Relaxed structures: P63/mmc BN(0001) on Fm-3m Cs2PtCl6(111)

9 cells of BN(0001) on 1 of Cs2PtCl6(111), with [1-210] along [10-1]; the film is strained by −4.4% and −4.4% in the plane and −2.2% along its normal. The learned potential PET-MAD placed the film on the substrate, for up to three pairs of terminations. DFT then relaxed up to 6 Å on each side of the interface, with the rest of the substrate held and the rest of the film rigid, and the same atoms of each slab alone.

The interface (54 B, 24 Cl, 8 Cs, 54 N and 4 Pt atoms), relaxed in r2SCAN+rVV10:
144
Lattice="7.1792 0 0 -3.5896 6.2174 0 0 0 53.76" pbc="T T F"
Cl 1.66 0.959 7.03
Cl 5.527 0.957 7.034
Cs 0.005 4.144 6.971
Cl 3.59 4.309 7.031
Pt 0.004 0.002 8.38
Cl 0.001 1.907 9.74
Cl -1.935 5.267 9.741
Cl 1.942 5.265 9.738
Cs 3.595 2.077 9.884
Cs 0 0 12.818
Cl 3.59 0.163 12.933
Cl 1.936 3.027 12.933
Cl 5.243 3.027 12.933
Pt 3.59 2.072 14.284
Cl 1.936 1.118 15.634
Cl 5.243 1.118 15.634
Cl 3.59 3.982 15.634
Cs 0 4.145 15.749
Cs 3.59 2.072 18.68
Cl 0 2.235 18.795
Cl -1.654 5.1 18.795
Cl 1.654 5.1 18.795
Pt 0 4.145 20.145
Cl -1.654 3.19 21.496
Cl 1.654 3.19 21.496
Cl 0 6.054 21.496
Cs 0 0 21.611
Cs -0.032 4.152 24.547
Cl 1.617 0.954 24.642
Cl 5.503 0.954 24.623
Cl 3.561 4.32 24.641
Pt 7.139 0.009 26.003
Cl -0.056 1.917 27.344
Cs 3.536 2.09 27.279
Cl 1.891 5.287 27.346
Cl -1.994 5.282 27.383
N 1.928 2.993 30.267
B 0.729 3.684 30.426
N 3.119 0.915 30.476
B 1.917 1.612 30.486
N -0.467 2.993 30.523
N 4.321 3 30.496
B 3.116 3.692 30.503
N 0.729 5.066 30.519
B 4.321 1.61 30.553
B -0.47 5.751 30.644
N 5.51 0.924 30.745
B -0.466 1.613 30.667
B -1.66 3.69 30.656
B 1.924 5.755 30.673
N 0.737 0.929 30.759
N 3.117 5.053 30.786
B -2.859 5.756 30.847
N -1.654 5.061 30.883
N 0.743 3.716 33.699
N 1.943 1.635 33.775
B 1.944 3.022 33.751
B 0.75 0.947 33.938
B 3.14 0.947 33.881
B 5.534 0.948 33.944
N -0.447 1.64 33.919
N 4.339 1.639 33.864
B -0.449 3.024 33.867
B 4.339 3.021 33.938
N 3.14 3.713 33.883
B 0.747 5.092 33.877
N -1.642 3.709 34.039
B 3.142 5.093 34.004
N -0.448 5.784 33.988
N 1.944 5.782 33.967
B -1.645 5.094 34.058
N -2.842 5.788 34.124
N 0.738 0.949 37.197
N 3.131 0.949 37.197
N 5.524 0.949 37.197
B -0.459 1.64 37.197
B 1.934 1.64 37.197
B 4.327 1.64 37.197
N -0.459 3.022 37.197
N 1.934 3.022 37.197
N 4.327 3.022 37.197
B -1.655 3.713 37.197
B 0.738 3.713 37.197
B 3.131 3.713 37.197
N -1.655 5.094 37.197
N 0.738 5.094 37.197
N 3.131 5.094 37.197
B -2.852 5.785 37.197
B -0.459 5.785 37.197
B 1.934 5.785 37.197
B 0.738 0.949 40.361
B 3.131 0.949 40.361
B 5.524 0.949 40.361
N -0.459 1.64 40.361
N 1.934 1.64 40.361
N 4.327 1.64 40.361
B -0.459 3.022 40.361
B 1.934 3.022 40.361
B 4.327 3.022 40.361
N -1.655 3.713 40.361
N 0.738 3.713 40.361
N 3.131 3.713 40.361
B -1.655 5.094 40.361
B 0.738 5.094 40.361
B 3.131 5.094 40.361
N -2.852 5.785 40.361
N -0.459 5.785 40.361
N 1.934 5.785 40.361
N 0.737 0.935 43.597
N 3.13 0.935 43.597
N 5.523 0.935 43.597
B -0.46 1.626 43.596
B 1.933 1.626 43.596
B 4.326 1.626 43.596
N -0.459 3.007 43.597
N 1.934 3.007 43.597
N 4.327 3.007 43.597
B -1.657 3.698 43.596
B 0.737 3.698 43.596
B 3.13 3.698 43.596
N -1.656 5.08 43.597
N 0.737 5.08 43.597
N 3.13 5.08 43.597
B -2.853 5.771 43.596
B -0.46 5.771 43.596
B 1.933 5.771 43.596
N -0.463 1.645 46.85
N 1.93 1.645 46.85
N 4.323 1.645 46.85
N -1.659 3.717 46.85
N 0.734 3.717 46.85
N 3.127 3.717 46.85
N -2.856 5.79 46.85
N -0.463 5.79 46.85
N 1.93 5.79 46.85
B 0.733 0.954 46.855
B 3.127 0.954 46.855
B 5.52 0.954 46.855
B -0.463 3.027 46.855
B 1.93 3.027 46.855
B 4.323 3.027 46.855
B -1.66 5.099 46.855
B 0.733 5.099 46.855
B 3.127 5.099 46.855

The strained slab of P63/mmc BN(0001) alone (54 B and 54 N atoms), relaxed in r2SCAN+rVV10:
108
Lattice="7.1792 0 0 -3.5896 6.2174 0 0 0 30.24" pbc="T T F"
N -0.474 2.935 6.938
B 0.729 3.639 6.884
N 0.741 5.034 6.867
N 1.931 2.948 6.964
N -1.676 5.025 6.976
B -0.468 5.714 6.985
B 1.926 1.569 7.127
B -1.669 3.638 7.059
N 3.124 0.873 7.159
B -0.471 1.572 7.234
B 3.12 3.638 7.168
B -2.86 5.711 7.235
B 1.917 5.711 7.2
N 0.732 0.882 7.283
B 4.318 1.566 7.276
N 4.321 2.952 7.275
N 3.116 5.017 7.297
N 5.512 0.873 7.388
N 0.72 3.707 10.204
N -0.478 5.782 10.32
N 1.913 1.634 10.403
B -0.477 3.015 10.353
B 1.913 3.018 10.376
N -1.678 3.705 10.378
B -1.678 5.09 10.394
B 0.72 5.088 10.358
B 0.717 0.944 10.498
B 3.111 0.943 10.458
N -0.478 1.641 10.546
B 4.306 3.015 10.515
N 3.106 3.706 10.509
B 5.502 0.943 10.603
N 4.303 1.633 10.6
B 3.109 5.088 10.561
N -2.869 5.778 10.562
N 1.906 5.773 10.589
N 0.722 0.947 13.721
N 3.115 0.947 13.721
N 5.508 0.947 13.721
B -0.475 1.638 13.721
B 1.918 1.638 13.721
B 4.311 1.638 13.721
N -0.475 3.02 13.721
N 1.918 3.02 13.721
N 4.311 3.02 13.721
B -1.671 3.711 13.721
B 0.722 3.711 13.721
B 3.115 3.711 13.721
N -1.671 5.092 13.721
N 0.722 5.092 13.721
N 3.115 5.092 13.721
B -2.868 5.783 13.721
B -0.475 5.783 13.721
B 1.918 5.783 13.721
B 0.722 0.947 16.884
B 3.115 0.947 16.884
B 5.508 0.947 16.884
N -0.475 1.638 16.884
N 1.918 1.638 16.884
N 4.311 1.638 16.884
B -0.475 3.02 16.884
B 1.918 3.02 16.884
B 4.311 3.02 16.884
N -1.671 3.711 16.884
N 0.722 3.711 16.884
N 3.115 3.711 16.884
B -1.671 5.092 16.884
B 0.722 5.092 16.884
B 3.115 5.092 16.884
N -2.868 5.783 16.884
N -0.475 5.783 16.884
N 1.918 5.783 16.884
N 0.721 0.933 20.121
N 3.114 0.933 20.121
N 5.507 0.933 20.121
B -0.476 1.624 20.119
B 1.917 1.624 20.119
B 4.31 1.624 20.119
N -0.475 3.005 20.121
N 1.917 3.005 20.121
N 4.311 3.005 20.121
B -1.673 3.696 20.119
B 0.721 3.696 20.119
B 3.114 3.696 20.119
N -1.672 5.078 20.121
N 0.721 5.078 20.121
N 3.114 5.078 20.121
B -2.869 5.769 20.119
B -0.476 5.769 20.119
B 1.917 5.769 20.119
B 0.717 0.952 23.379
B 3.11 0.952 23.379
B 5.503 0.952 23.379
N -0.479 1.643 23.373
N 1.914 1.643 23.373
N 4.307 1.643 23.373
B -0.479 3.025 23.379
B 1.914 3.025 23.379
B 4.307 3.025 23.379
N -1.675 3.715 23.373
N 0.718 3.715 23.373
N 3.111 3.715 23.373
B -1.676 5.097 23.379
B 0.717 5.097 23.379
B 3.111 5.097 23.379
N -2.872 5.788 23.373
N -0.479 5.788 23.373
N 1.914 5.788 23.373
